Orthorhombic K2Au2TiTe4 from first principles

K2Au2TiTe4 was modelled from K2Ag2ZrTe4 (C222; itself a constructed crystal) by replacing Ag by Au, then rearranging the Zr and Au atoms into a pattern of space group C222, then replacing Zr by Ti.

Structure relaxed by HSE06 in the program VASP. Relaxed separately: r2SCAN (VASP) and the machine-learned potential PET-MAD-S 1.6.

Computing times, on virtual CPUs of a shared Intel Xeon server
Method | k-points | One run
HSE06 (VASP) | 2×2×2 | 8.3 min on 2 CPUs
r2SCAN (VASP) | 4×4×4 | 3.6 min on 2 CPUs
PET-MAD-S 1.6 | n/a | under 1 s on 1 CPU
One run is the wall time to compute the 9-atom cell from scratch, at fixed geometry with those k-points, plus any analysis of its bands, orbitals and charges, which differs between methods. Semilocal runs correct the energies, forces and stresses of HSE06 (VASP) for a coarse k-mesh, and a single run's time leaves them out.

Spin-orbit coupling is left out of the properties listed below, though the crystal holds Te. Optical values are for the mean permittivity over polarisations, from direct transitions, broadened by 0.1 eV or more, and lack excitons, local fields and phonons. They have a k-mesh of their own (6×6×6), which can leave them a few per cent off. For HSE06 they come from its own bands, often on a coarser mesh. The onset of absorption is not the band gap. In tests on known crystals, it was typically 23% too low in PBEsol and 8% too low in r2SCAN, but 9% too high with the hybrid HSE06. The HSE06 k-mesh is coarse, which can put its gap about 0.1 eV off.

Property | Method and value
Band gap (eV) | HSE06 gives 0.89, r2SCAN gives 0.39
Formation energy (eV/atom) | HSE06 gives −0.719, r2SCAN gives −0.734, PET-MAD-S 1.6 gives −0.762
Volume per atom (Å³) | HSE06 gives 31.39, r2SCAN gives 31.26, PET-MAD-S 1.6 gives 31.21
Onset of strong absorption (10 per μm), in eV | HSE06 gives 1.88, r2SCAN gives 1.38

In HSE06 the gap is indirect; the conduction edge is mainly Ti d and Au s.

At 0 K, PBEsol in the program VASP finds a vibration that is very soft or unstable.

The crystal is orthorhombic (C222). Its primitive cell in JSON:
{"lattice_angstrom": [[3.1059, -7.3062, 0.0], [3.1062, 7.3061, 0.0], [0.0, 0.0, 6.2244]], "species": ["K", "K", "Au", "Au", "Ti", "Te", "Te", "Te", "Te"], "fractional": [[0.0, 0.5, 0.2256], [0.5, 0.0, 0.7744], [0.5, 0.5, 0.0], [0.0, 0.0, 0.0], [0.5, 0.5, 0.5], [0.8564, 0.6375, 0.7224], [0.1436, 0.3625, 0.7224], [0.6375, 0.8564, 0.2776], [0.3625, 0.1436, 0.2776]]}